Relaxed structures from a DFT study of the reaction O-H* + In(acac)3 → O-In(acac)2* + Hacac (first ligand exchange) on hydroxylated bixbyite In2O3(111), with 3.4 bridging OH per nm²

They can include metastable forms and reference structures, such as a clean host or a free molecule. Learned potentials proposed many of the starting structures, and made any amorphous part.

A slab (C15H33In49O84), relaxed in r2SCAN+rVV10 with the first 49 atoms held:
181
Lattice="14.3236 0 0 -7.1618 12.4046 0 0 0 30" pbc="T T F"
H 4.276 0.312 6.001
H 11.913 3.546 6
H 5.291 8.563 6
H 0.086 6.326 6.257
H -1.729 9.163 6.256
H 1.632 9.319 6.257
O 4.125 0.157 6.938
O 12.12 3.493 6.937
O 5.232 8.755 6.94
O -0.043 6.332 7.211
O 1.694 9.202 7.21
O -1.659 9.272 7.21
O 3.449 5.996 7.622
O -3.697 6.417 7.621
O 0.241 12.394 7.621
O 8.838 3.029 7.812
O 5.363 3.233 7.812
O 7.277 6.14 7.812
O 10.528 0.131 7.859
O 2.008 3.218 7.858
O 8.942 9.053 7.859
In -1.904 5.331 8.169
In 3.492 8.091 8.17
In -1.595 11.385 8.169
In 3.666 1.933 8.328
In 7.031 1.986 8.265
In 10.812 2.209 8.328
In 9.084 5.096 8.264
In 5.364 5.319 8.264
In 7 8.26 8.328
In -0.003 8.269 8.389
In 1.7 5.216 8.525
In -3.497 8.32 8.525
In 1.79 11.269 8.525
In 0.347 2.245 8.673
In -5.394 10.978 8.673
In 5.04 11.583 8.672
O 1.87 0.644 8.817
O 12.826 1.298 8.816
O 6.782 10.46 8.818
O -0.257 4.351 9.133
O 3.517 10.007 9.134
O -3.268 10.448 9.133
O 5.279 0.783 9.196
O 11.002 4.181 9.196
O 5.197 7.437 9.195
O -1.653 7.294 9.305
O 1.667 7.327 9.305
O -0.021 10.185 9.306
O 7.309 2.246 10.327
O 5.439 4.946 10.333
O 8.72 5.223 10.333
O 10.55 1.846 10.519
O 3.485 2.345 10.529
O 7.443 8.208 10.522
O 1.946 4.882 10.693
O -3.911 8.283 10.701
O 1.956 11.65 10.681
O 0.293 2.023 10.843
O -5.553 11.139 10.847
O 5.268 11.64 10.843
In 2.064 0.874 11.166
In 5.419 1.282 11.208
In 12.533 1.353 11.157
In 10.504 4.06 11.21
In 5.556 7.065 11.207
In 6.894 10.175 11.163
In 0.004 4.135 11.314
In -3.573 10.337 11.313
In 3.57 10.336 11.298
In 7.158 4.136 11.36
In 8.762 1.199 11.461
In 3.815 4.212 11.487
In 1.788 6.925 11.453
In 8.89 6.999 11.483
In -2.056 7.4 11.455
In 0.272 10.494 11.451
O -0.288 6.255 11.772
O 1.885 9.019 11.765
O -1.595 9.534 11.764
O 5.189 9.033 11.947
O -1.934 3.405 11.951
O -3.253 12.379 11.953
O 6.883 0.052 12.139
O 10.814 5.958 12.148
O 3.76 6.422 12.147
O 5.6 3.042 12.381
O 8.885 3.319 12.357
O 6.983 6.028 12.388
O 12.64 0.946 13.268
O 1.671 0.978 13.293
O 7.22 10.41 13.301
O 3.563 10.67 13.444
O 9.141 0.848 13.469
O 0.285 3.95 13.484
O 3.337 4.073 13.502
O 8.92 7.503 13.509
O -3.84 10.186 13.497
O 1.495 6.994 13.836
O -1.854 7.626 13.79
O 0.376 10.211 13.802
In -0.341 6.028 13.943
In 2.117 9.094 13.947
In -1.738 9.694 13.943
In -1.661 3.034 14.126
In 5.344 9.48 14.081
In -3.662 12.346 14.124
In -7.16 12.402 14.17
In 7.341 0.002 14.338
In 3.513 6.066 14.343
In -3.656 6.352 14.321
In 8.979 2.917 14.424
In 10.856 0.166 14.464
In 1.884 2.914 14.49
In 5.239 3.161 14.455
In 7.318 6.245 14.463
In 8.813 9.329 14.517
O -1.991 5.049 14.776
O 9.001 5.008 14.835
O 3.817 8.164 14.777
O -1.771 11.61 14.794
O 7.06 2.119 14.899
O 5.496 5.241 14.896
O 3.685 1.836 15.052
O 10.906 2.26 15.055
O 6.869 8.328 15.212
O 5.477 11.425 15.233
O -5.498 11.427 15.338
O 0.007 1.934 15.36
O 2.259 4.756 15.711
O -4.063 8.049 15.709
O 1.958 11.877 15.683
H 5.649 11.278 16.188
H -0.222 1.665 16.279
H -5.618 11.372 16.297
H 9.786 7.692 16.475
H 1.879 5.006 16.558
H 1.974 11.964 16.641
H 9.798 4.677 17.09
H -3.371 10.033 17.146
O 8.13 6.687 17.208
In 6.661 8.294 17.325
H 11.35 2.316 17.404
H 3.873 4.379 17.392
O 8.411 9.603 17.44
O 13.403 0.448 17.468
O 5.547 10.096 17.496
O 5.24 6.722 17.61
C 8.009 5.549 17.8
H -4.026 11.461 17.944
C 9.289 4.818 18.049
C 5.513 5.548 18.019
H 3.288 8.829 17.97
C 12.31 0.553 18.062
C -3.792 10.402 18.084
C 6.795 4.987 18.179
C 4.563 10.506 18.228
C 11.781 1.938 18.341
C 4.326 4.693 18.339
C -5.051 9.644 18.387
H 9.134 3.854 18.529
C 4.325 11.852 18.464
H 12.605 2.599 18.614
H 6.833 3.994 18.604
H 9.937 5.439 18.674
C 3.66 9.453 18.789
H 4.59 3.807 18.913
H 3.581 5.284 18.875
H -3.054 10.316 18.879
H 3.443 12.09 19.045
H 11.014 1.957 19.114
H 2.825 9.872 19.347
H 4.241 8.797 19.443
O 6.885 8.217 19.48
C -5.215 9.064 19.648
C 7.955 8.425 20.132
H -4.392 9.171 20.341
H 7.821 6.847 21.542
C 7.94 7.933 21.552
H 8.841 8.194 22.101
H 7.066 8.342 22.061

A slab (C15H33In49O84), relaxed in r2SCAN+rVV10 with the first 49 atoms held:
181
Lattice="14.3236 0 0 -7.1618 12.4046 0 0 0 30" pbc="T T F"
H 4.276 0.312 6.001
H 11.913 3.546 6
H 5.291 8.563 6
H 0.086 6.326 6.257
H -1.729 9.163 6.256
H 1.632 9.319 6.257
O 4.125 0.157 6.938
O 12.12 3.493 6.937
O 5.232 8.755 6.94
O -0.043 6.332 7.211
O 1.694 9.202 7.21
O -1.659 9.272 7.21
O 3.449 5.996 7.622
O -3.697 6.417 7.621
O 0.241 12.394 7.621
O 8.838 3.029 7.812
O 5.363 3.233 7.812
O 7.277 6.14 7.812
O 10.528 0.131 7.859
O 2.008 3.218 7.858
O 8.942 9.053 7.859
In -1.904 5.331 8.169
In 3.492 8.091 8.17
In -1.595 11.385 8.169
In 3.666 1.933 8.328
In 7.031 1.986 8.265
In 10.812 2.209 8.328
In 9.084 5.096 8.264
In 5.364 5.319 8.264
In 7 8.26 8.328
In -0.003 8.269 8.389
In 1.7 5.216 8.525
In -3.497 8.32 8.525
In 1.79 11.269 8.525
In 0.347 2.245 8.673
In -5.394 10.978 8.673
In 5.04 11.583 8.672
O 1.87 0.644 8.817
O 12.826 1.298 8.816
O 6.782 10.46 8.818
O -0.257 4.351 9.133
O 3.517 10.007 9.134
O -3.268 10.448 9.133
O 5.279 0.783 9.196
O 11.002 4.181 9.196
O 5.197 7.437 9.195
O -1.653 7.294 9.305
O 1.667 7.327 9.305
O -0.021 10.185 9.306
O 7.322 2.253 10.324
O 5.469 4.942 10.322
O 8.723 5.232 10.336
O 10.552 1.851 10.525
O 3.482 2.337 10.522
O 7.45 8.207 10.526
O 1.939 4.873 10.685
O -3.914 8.281 10.705
O 1.959 11.649 10.687
O 0.293 2.015 10.85
O -5.555 11.139 10.848
O 5.258 11.648 10.849
In 6.89 10.185 11.144
In 2.061 0.87 11.172
In 5.428 1.283 11.206
In 12.532 1.348 11.169
In 10.501 4.062 11.206
In 5.562 7.068 11.206
In 0.007 4.13 11.307
In -3.568 10.34 11.305
In 3.555 10.329 11.316
In 7.168 4.14 11.367
In 3.825 4.209 11.444
In 8.762 1.202 11.461
In 1.792 6.93 11.453
In 8.889 7 11.495
In -2.051 7.404 11.451
In 0.282 10.487 11.473
O -0.29 6.243 11.76
O 1.894 9.012 11.794
O -1.602 9.538 11.757
O -1.936 3.405 11.948
O 5.2 9.052 11.905
O -3.255 12.387 11.947
O 6.889 0.064 12.139
O 3.764 6.379 12.083
O 10.812 5.959 12.154
O 5.612 3.043 12.371
O 8.893 3.35 12.378
O 6.979 6.034 12.412
O 1.661 0.941 13.322
O 12.664 0.948 13.299
O 7.212 10.419 13.308
O 9.154 0.881 13.462
O 0.281 3.925 13.488
O 3.356 4.037 13.456
O 8.913 7.49 13.539
O -3.851 10.2 13.482
O 3.571 10.667 13.487
O 1.502 6.955 13.829
O -1.833 7.62 13.762
O 0.373 10.226 13.761
In -0.335 6.018 13.924
In -1.734 9.691 13.943
In 2.112 9.065 14.039
In 5.351 9.479 14.04
In -1.678 3.041 14.109
In -3.644 12.337 14.114
In 7.16 12.38 14.206
In 7.353 0.006 14.341
In 3.522 6.019 14.28
In -3.642 6.348 14.314
In 8.986 2.931 14.441
In 5.249 3.15 14.447
In 10.831 0.169 14.485
In 1.91 2.907 14.466
In 7.308 6.24 14.498
O 3.919 8.062 14.537
In 8.816 9.331 14.498
O -1.979 5.054 14.786
O -1.77 11.603 14.8
O 7.066 2.132 14.888
O 9.015 5.034 14.906
O 5.502 5.226 14.933
O 3.695 1.821 15.036
O 10.917 2.268 15.058
O 6.888 8.385 15.257
O 5.469 11.46 15.318
O 0.051 1.925 15.405
O -5.515 11.359 15.423
O -3.953 8.132 15.62
O 2.351 4.7 15.698
O 1.903 12.061 15.755
H -0.467 7.985 16.086
H 1.864 11.18 16.156
O 1.894 9.242 16.277
H 5.586 11.25 16.275
H -0.063 1.894 16.36
H -5.542 11.311 16.388
H 1.912 5.066 16.471
H -4.058 7.92 16.554
C 1.454 8.283 16.986
C -0.048 8.159 17.085
H 9.399 4.667 17.193
H 4.813 5.525 17.312
O 4.399 8.194 17.297
In 6.52 8.487 17.333
O 7.582 6.616 17.41
H -0.459 9.114 17.424
C 2.243 7.326 17.642
C 3.652 7.247 17.681
H -0.382 7.359 17.744
O 8.467 9.395 17.722
O 5.862 10.535 17.736
H 3.491 11.92 17.726
H 12.073 0.497 18.038
C 8.658 6.416 18.068
H -3.364 10.184 18.057
C 9.076 4.988 18.192
C 4.299 5.984 18.168
H 1.711 6.533 18.153
C -4.943 8.808 18.393
H 8.215 4.373 18.455
C 4.277 12.12 18.463
H 3.586 5.266 18.568
C 9.482 7.425 18.605
C 5.071 10.871 18.691
H 9.886 4.844 18.903
H 5.06 6.217 18.917
C -3.858 9.709 18.91
H -3.989 7.088 19.179
H 10.968 0.081 19.373
O 6.349 8.296 19.496
H -3.116 9.18 19.503
H -4.308 10.506 19.505
C 4.919 10.164 19.883
C 5.554 8.961 20.23
H 4.241 10.586 20.611
H 4.75 7.42 21.448
C 5.284 8.364 21.583
H 6.234 8.125 22.064
H 4.697 9.017 22.224

A slab (C15H33In49O84), relaxed in r2SCAN+rVV10 with the first 49 atoms held:
181
Lattice="14.3236 0 0 -7.1618 12.4046 0 0 0 30" pbc="T T F"
H 4.276 0.312 6.001
H 11.913 3.546 6
H 5.291 8.563 6
H 0.086 6.326 6.257
H -1.729 9.163 6.256
H 1.632 9.319 6.257
O 4.125 0.157 6.938
O 12.12 3.493 6.937
O 5.232 8.755 6.94
O -0.043 6.332 7.211
O 1.694 9.202 7.21
O -1.659 9.272 7.21
O 3.449 5.996 7.622
O -3.697 6.417 7.621
O 0.241 12.394 7.621
O 8.838 3.029 7.812
O 5.363 3.233 7.812
O 7.277 6.14 7.812
O 10.528 0.131 7.859
O 2.008 3.218 7.858
O 8.942 9.053 7.859
In -1.904 5.331 8.169
In 3.492 8.091 8.17
In -1.595 11.385 8.169
In 3.666 1.933 8.328
In 7.031 1.986 8.265
In 10.812 2.209 8.328
In 9.084 5.096 8.264
In 5.364 5.319 8.264
In 7 8.26 8.328
In -0.003 8.269 8.389
In 1.7 5.216 8.525
In -3.497 8.32 8.525
In 1.79 11.269 8.525
In 0.347 2.245 8.673
In -5.394 10.978 8.673
In 5.04 11.583 8.672
O 1.87 0.644 8.817
O 12.826 1.298 8.816
O 6.782 10.46 8.818
O -0.257 4.351 9.133
O 3.517 10.007 9.134
O -3.268 10.448 9.133
O 5.279 0.783 9.196
O 11.002 4.181 9.196
O 5.197 7.437 9.195
O -1.653 7.294 9.305
O 1.667 7.327 9.305
O -0.021 10.185 9.306
O 7.319 2.247 10.32
O 5.461 4.936 10.319
O 8.728 5.226 10.331
O 10.558 1.849 10.521
O 3.479 2.337 10.525
O 7.452 8.212 10.519
O 1.933 4.88 10.691
O -3.91 8.287 10.704
O 1.959 11.648 10.683
O 0.294 2.019 10.851
O -5.553 11.138 10.854
O 5.256 11.648 10.85
In 6.887 10.184 11.142
In 2.062 0.87 11.171
In 5.424 1.278 11.203
In 12.537 1.347 11.166
In 10.503 4.064 11.208
In 5.559 7.065 11.201
In 0.002 4.141 11.311
In -3.568 10.337 11.317
In 3.551 10.33 11.319
In 8.765 1.201 11.447
In 7.165 4.134 11.355
In 3.819 4.212 11.452
In 1.792 6.933 11.467
In 8.892 6.999 11.479
In -2.058 7.401 11.454
In 0.289 10.483 11.471
O -0.305 6.254 11.778
O 1.893 9.019 11.808
O -1.595 9.53 11.772
O -1.936 3.399 11.947
O 5.192 9.049 11.896
O -3.254 12.38 11.957
O 6.884 0.055 12.132
O 3.772 6.38 12.092
O 10.818 5.961 12.16
O 5.606 3.037 12.361
O 8.888 3.333 12.36
O 6.993 6.033 12.377
O 12.676 0.938 13.303
O 1.673 0.954 13.319
O 7.192 10.423 13.306
O 9.161 0.861 13.442
O 0.276 3.939 13.488
O 3.349 4.042 13.467
O 8.923 7.503 13.508
O -3.842 10.196 13.516
O 3.577 10.667 13.502
O 1.511 6.953 13.79
O -1.87 7.643 13.832
O 0.39 10.243 13.785
In -1.711 9.709 13.948
In -0.336 6.045 13.95
In 5.336 9.472 14.026
In -1.671 3.063 14.105
In 2.11 9.052 14.074
In -3.643 12.341 14.126
In -7.148 12.385 14.201
In 7.356 0.017 14.323
In 3.537 6.025 14.302
In -3.657 6.37 14.337
In 8.99 2.92 14.425
In 5.252 3.139 14.433
In 10.857 0.188 14.464
In 1.901 2.915 14.463
In 7.32 6.23 14.452
In 8.79 9.324 14.498
O 3.921 8.06 14.583
O -1.982 5.071 14.788
O -1.76 11.618 14.817
O 7.069 2.123 14.878
O 9.015 5.018 14.854
O 5.523 5.199 14.866
O 10.927 2.285 15.03
O 3.69 1.828 15.056
O 6.829 8.326 15.179
O 0.055 1.934 15.401
O -5.536 11.375 15.393
O 5.485 11.477 15.361
O 2.296 4.737 15.69
O 1.943 12.152 15.719
O -4.183 8.059 15.782
O 1.767 8.906 16.26
H 5.469 11.186 16.282
H -5.716 11.251 16.336
H -0.072 1.91 16.355
H 1.93 5.047 16.522
H 9.592 7.652 16.472
H 1.982 11.79 16.61
H -0.373 10.476 16.874
H 9.685 4.754 17.113
O 7.908 6.717 17.178
In 6.284 8.189 17.205
O 4.538 9.467 17.194
H 3.852 4.052 17.347
C 1.507 9.562 17.294
H -3.82 9.923 17.385
O 5.025 6.483 17.485
H -0.488 8.842 17.513
O 7.849 9.739 17.59
C 0.049 9.788 17.616
C 7.881 5.589 17.805
C 5.391 5.363 17.958
C 9.218 4.98 18.077
C 3.868 10.046 18.124
H -4.477 11.4 18.093
C 6.716 4.934 18.183
C 2.473 10.121 18.175
C 4.28 4.414 18.288
C -4.293 10.339 18.28
C 8.735 9.616 18.511
H 6.834 3.964 18.646
H 9.852 5.713 18.582
H -0.12 10.202 18.609
H 9.152 4.071 18.672
H 3.488 4.95 18.814
H 5.551 11.165 18.835
H 4.617 3.563 18.877
H 2.073 10.658 19.026
H -3.611 10.245 19.123
C 4.644 10.707 19.234
O 6.355 8.095 19.378
C 8.58 8.867 19.681
H 4.053 11.452 19.762
H 4.968 9.941 19.942
C 7.42 8.177 20.064
H -4.908 8.848 20.366
H 7.269 6.396 21.198
C 7.39 7.466 21.386
H 6.512 7.789 21.949
H 8.288 7.631 21.977

A slab (C15H33In49O84), relaxed in r2SCAN+rVV10 with the first 49 atoms held:
181
Lattice="14.3236 0 0 -7.1618 12.4046 0 0 0 30" pbc="T T F"
H 4.276 0.312 6.001
H 11.913 3.546 6
H 5.291 8.563 6
H 0.086 6.326 6.257
H -1.729 9.163 6.256
H 1.632 9.319 6.257
O 4.125 0.157 6.938
O 12.12 3.493 6.937
O 5.232 8.755 6.94
O -0.043 6.332 7.211
O 1.694 9.202 7.21
O -1.659 9.272 7.21
O 3.449 5.996 7.622
O -3.696 6.416 7.621
O 0.241 12.394 7.621
O 8.838 3.029 7.812
O 5.363 3.233 7.812
O 7.277 6.14 7.812
O 10.528 0.13 7.859
O 2.008 3.218 7.858
O 8.942 9.052 7.859
In -1.904 5.331 8.169
In 3.492 8.091 8.17
In -1.595 11.385 8.169
In 3.666 1.933 8.328
In 7.031 1.986 8.265
In 10.812 2.209 8.328
In 9.084 5.096 8.264
In 5.364 5.319 8.264
In 7 8.26 8.328
In -0.003 8.269 8.389
In 1.7 5.216 8.525
In -3.497 8.32 8.525
In 1.79 11.269 8.525
In 0.347 2.245 8.673
In -5.394 10.978 8.673
In 5.04 11.583 8.672
O 1.87 0.644 8.817
O 12.826 1.298 8.816
O 6.782 10.46 8.818
O -0.257 4.351 9.133
O 3.517 10.007 9.134
O -3.268 10.448 9.133
O 5.279 0.783 9.196
O 11.002 4.181 9.196
O 5.198 7.437 9.195
O -1.653 7.294 9.305
O 1.667 7.327 9.305
O -0.021 10.185 9.306
O 7.315 2.243 10.33
O 5.444 4.945 10.329
O 8.719 5.214 10.329
O 10.55 1.845 10.526
O 3.481 2.342 10.526
O 7.446 8.215 10.526
O 1.942 4.882 10.69
O -3.908 8.278 10.69
O 1.958 11.646 10.69
O 0.29 2.022 10.845
O -5.558 11.139 10.845
O 5.261 11.645 10.845
In 2.055 0.873 11.168
In 5.416 1.279 11.207
In 12.535 1.344 11.168
In 10.504 4.051 11.207
In 5.559 7.071 11.207
In 6.887 10.185 11.168
In 0.002 4.138 11.312
In -3.582 10.33 11.312
In 3.572 10.338 11.312
In 7.159 4.134 11.36
In 8.763 1.198 11.468
In 3.815 4.213 11.468
In 1.785 6.925 11.453
In 8.9 6.991 11.468
In -2.06 7.393 11.453
In 0.267 10.488 11.454
O -0.294 6.254 11.772
O 1.888 9.024 11.772
O -1.602 9.529 11.772
O -1.932 3.389 11.946
O 5.188 9.038 11.946
O -3.264 12.379 11.946
O 6.881 0.049 12.135
O 10.836 5.935 12.135
O 3.761 6.418 12.134
O 5.601 3.04 12.376
O 8.886 3.332 12.376
O 6.991 6.03 12.376
O 12.64 0.938 13.304
O 1.651 0.986 13.304
O 7.187 10.478 13.304
O 9.141 0.85 13.475
O 0.274 3.955 13.486
O 3.324 4.06 13.474
O 9.013 7.492 13.475
O -3.877 10.187 13.486
O 3.595 10.665 13.486
O 1.488 6.977 13.811
O -1.867 7.624 13.812
O 0.371 10.205 13.812
In -0.352 6.031 13.949
In 2.11 9.085 13.949
In -1.767 9.691 13.95
In -1.67 3.038 14.103
In 5.361 9.439 14.103
In -3.698 12.329 14.102
In 14.321 -0.001 14.229
In 7.335 0.002 14.326
In 3.494 6.047 14.325
In 10.649 6.352 14.326
In 8.962 2.95 14.445
In 5.233 3.165 14.445
In 7.284 6.287 14.445
In 10.85 0.17 14.482
In 1.881 2.92 14.482
In 8.746 9.312 14.482
O -2.011 5.049 14.766
O 3.79 8.139 14.766
O -1.786 11.618 14.767
O 7.051 2.119 14.904
O 8.959 5.048 14.903
O 5.468 5.236 14.903
O 3.685 1.828 15.05
O 10.894 2.278 15.05
O 6.899 8.297 15.051
O 0.018 1.942 15.386
O -5.495 11.414 15.387
O 5.466 11.452 15.386
O 2.172 4.775 15.714
O -4.116 8.131 15.714
O 1.934 11.9 15.714
H -0.172 1.87 16.342
H 5.624 11.325 16.342
H -5.466 11.614 16.343
H 2.389 4.707 16.648
H -4.281 7.977 16.648
H 1.883 12.125 16.648
H 4.161 0.626 16.808
H 11.69 3.307 16.804
H 5.604 8.482 16.812
H -1.044 3.955 17.213
H 4.246 9.537 17.209
H -3.227 11.329 17.218
C -1.982 3.598 17.641
C 5.021 8.904 17.644
C -3.071 12.32 17.645
O -0.872 1.563 18.06
O 6.237 10.878 18.06
O -5.388 12.374 18.063
H -2.471 4.404 18.184
H 4.562 8.079 18.186
H -2.127 12.345 18.187
C 2.936 0.317 18.495
C 12.568 2.395 18.489
C 5.944 9.702 18.497
In 14.313 0.003 19.265
C 3.181 1.075 19.646
C 11.782 2.226 19.636
C 6.464 9.115 19.656
H 11.07 3.014 19.838
H 4.219 1.294 19.852
H 6.125 8.111 19.867
O 12.567 0.139 20.478
C 11.785 1.144 20.522
O 0.98 1.443 20.483
C 2.241 1.613 20.532
C 7.398 9.659 20.545
O 7.894 10.831 20.488
H 10.211 0.194 21.585
C 10.79 1.118 21.647
H 10.117 1.972 21.634
H 2.224 3.456 21.585
C 2.716 2.485 21.659
H 3.794 2.62 21.661
H 7.484 7.814 21.68
C 7.891 8.822 21.69
H 8.981 8.781 21.654
H 11.329 1.09 22.596
H 2.4 2.042 22.606
H 7.624 9.315 22.627

A slab (C10H25In49O82), relaxed in r2SCAN+rVV10 with the first 49 atoms held:
166
Lattice="14.3236 0 0 -7.1618 12.4046 0 0 0 30" pbc="T T F"
H 4.276 0.312 6.001
H 11.913 3.546 6
H 5.291 8.563 6
H 0.086 6.326 6.257
H -1.729 9.163 6.256
H 1.632 9.319 6.257
O 4.125 0.157 6.938
O 12.12 3.493 6.937
O 5.232 8.755 6.94
O -0.043 6.332 7.211
O 1.694 9.202 7.21
O -1.659 9.272 7.21
O 3.449 5.996 7.622
O -3.697 6.417 7.621
O 0.241 12.394 7.621
O 8.838 3.029 7.812
O 5.363 3.233 7.812
O 7.277 6.14 7.812
O 10.528 0.131 7.859
O 2.008 3.218 7.858
O 8.942 9.053 7.859
In -1.904 5.331 8.169
In 3.492 8.091 8.17
In -1.595 11.385 8.169
In 3.666 1.933 8.328
In 7.031 1.986 8.265
In 10.812 2.209 8.328
In 9.084 5.096 8.264
In 5.364 5.319 8.264
In 7 8.26 8.328
In -0.003 8.269 8.389
In 1.7 5.216 8.525
In -3.497 8.32 8.525
In 1.79 11.269 8.525
In 0.347 2.245 8.673
In -5.394 10.978 8.673
In 5.04 11.583 8.672
O 1.87 0.644 8.817
O 12.826 1.298 8.816
O 6.782 10.46 8.818
O -0.257 4.351 9.133
O 3.517 10.007 9.134
O -3.268 10.448 9.133
O 5.279 0.783 9.196
O 11.002 4.181 9.196
O 5.197 7.437 9.195
O -1.653 7.294 9.305
O 1.667 7.327 9.305
O -0.021 10.185 9.306
O 7.327 2.221 10.342
O 5.448 4.938 10.328
O 8.724 5.185 10.341
O 10.539 1.835 10.548
O 3.478 2.351 10.523
O 7.449 8.2 10.519
O 1.941 4.889 10.683
O -3.902 8.279 10.695
O 1.957 11.652 10.711
O 0.301 2.029 10.837
O -5.549 11.139 10.833
O 5.259 11.645 10.838
In 12.546 1.354 11.14
In 2.057 0.869 11.166
In 5.391 1.306 11.189
In 10.499 4.034 11.211
In 5.561 7.078 11.213
In 6.889 10.174 11.16
In 0.005 4.149 11.304
In -3.581 10.337 11.319
In 3.578 10.334 11.322
In 7.158 4.114 11.363
In 0.268 10.481 11.439
In 8.775 1.181 11.544
In 3.81 4.227 11.464
In 1.777 6.932 11.452
In 8.903 6.979 11.462
In -2.064 7.391 11.458
O -0.296 6.264 11.769
O 1.86 9.035 11.781
O -1.59 9.54 11.791
O -1.922 3.405 11.921
O 5.187 9.044 11.959
O -3.258 12.387 11.96
O 6.862 0.054 12.093
O 10.834 5.92 12.133
O 3.754 6.425 12.119
O 5.596 3.039 12.389
O 8.886 3.255 12.397
O 6.992 6.012 12.37
O 12.66 0.969 13.246
O 7.247 10.446 13.249
O 1.646 0.983 13.293
O 0.284 3.98 13.47
O 3.311 4.08 13.468
O 9.022 7.474 13.463
O -3.875 10.184 13.486
O 3.554 10.677 13.484
O 9.065 0.738 13.669
O 1.478 6.999 13.801
O -1.871 7.625 13.801
O 0.367 10.263 13.915
In -0.35 6.042 13.952
In 2.106 9.096 13.952
In -1.781 9.684 13.969
In -1.652 3.063 14.08
In -3.744 12.338 14.133
In 7.121 0.08 14.211
In 5.373 9.474 14.152
In 7.162 12.376 14.179
In 3.482 6.071 14.316
In 10.648 6.342 14.328
In 10.977 0.186 14.445
In 7.277 6.294 14.437
In 1.867 2.933 14.484
In 8.95 2.951 14.479
In 5.184 3.195 14.455
In 8.74 9.296 14.46
O 3.792 8.143 14.735
O -2.001 5.064 14.78
O -1.853 11.616 14.795
O 7.006 2.137 14.903
O 8.941 5.043 14.899
O 5.455 5.254 14.91
O 3.656 1.845 15.043
O 10.9 2.323 14.969
O 6.907 8.285 15.032
O 0.004 1.955 15.329
O 5.588 11.411 15.265
O -5.482 11.394 15.382
O 2.169 4.801 15.7
O -4.111 8.112 15.705
H -0.295 1.807 16.25
H -5.673 11.492 16.328
O 3.236 12.048 16.475
H 2.356 4.762 16.642
H -4.304 7.938 16.631
H 9.998 0.386 16.941
H 11.877 3.689 16.941
H 5.173 6.69 16.871
In 5.172 11.484 17.315
O 12.935 1.184 17.547
O 4.785 9.401 17.474
H -0.824 3.664 17.619
H -4.61 10.05 17.841
O 7.226 10.994 17.837
C -1.873 3.475 17.851
C 5.01 7.102 17.874
C 5.562 8.493 17.9
H 3.935 7.129 18.053
C 12.249 2.037 18.212
C 7.63 9.857 18.275
C 6.882 8.687 18.355
H -2.202 4.149 18.64
H 5.504 6.447 18.59
H 7.394 7.81 18.726
C -5.251 9.832 18.702
H -4.957 8.874 19.127
C 11.341 1.71 19.228
O 4.44 11.748 19.314
H -5.077 10.624 19.433
H 10.839 2.536 19.711
C 11.109 0.43 19.754
H 2.221 12.039 20.699
C 10.22 0.285 20.956
H 9.844 1.238 21.321
H 3.617 12.188 21.749
